Relaxed structures from a DFT study of gaseous TiCpH3; name: (cyclopentadienyl)trihydridotitanium

They can include metastable forms and fragments. An ion may have rearranged or come apart. Learned potentials proposed many of the starting structures.

The neutral form of TiCpH3 (5 C, 8 H and 1 Ti atoms, singlet), relaxed in ωB97X-D3(BJ):
14
pbc="F F F"
Ti -0.865 -0.751 -0.596
C -0.128 1.395 -0.046
C -0.353 0.683 1.159
C 0.56 -0.4 1.218
C 1.339 -0.37 0.034
C 0.913 0.735 -0.745
H -0.677 2.272 -0.384
H -1.128 0.902 1.895
H 0.626 -1.138 2.015
H 2.106 -1.09 -0.251
H 1.295 1.002 -1.731
H -2.15 0.226 -1.143
H -1.411 -1.938 0.501
H -0.128 -1.527 -1.926

The cation of TiCpH3 (5 C, 8 H and 1 Ti atoms, charge +1, doublet), relaxed in ωB97X-D3(BJ):
14
pbc="F F F"
Ti -0.928 -0.167 -0.839
C 0.173 1.637 -0.035
C -0.295 0.876 1.074
C 0.358 -0.386 1.038
C 1.227 -0.414 -0.086
C 1.107 0.837 -0.747
H -0.127 2.656 -0.289
H -1.017 1.206 1.824
H 0.206 -1.205 1.744
H 1.871 -1.241 -0.383
H 1.626 1.119 -1.667
H -1.689 -1.92 -0.221
H -2.163 -1.454 0.203
H -0.35 -1.544 -1.616

The anion of TiCpH3 (5 C, 8 H and 1 Ti atoms, charge -1, doublet), relaxed in ωB97X-D3(BJ):
14
pbc="F F F"
Ti -0.882 -0.82 -0.514
C -0.02 1.454 -0.084
C -0.301 0.792 1.144
C 0.581 -0.315 1.266
C 1.375 -0.355 0.09
C 1.012 0.749 -0.732
H -0.559 2.315 -0.479
H -1.083 1.07 1.851
H 0.608 -1.031 2.088
H 2.117 -1.116 -0.159
H 1.413 0.961 -1.723
H -2.413 0.078 -0.758
H -1.58 -2.381 0.101
H -0.268 -1.402 -2.093
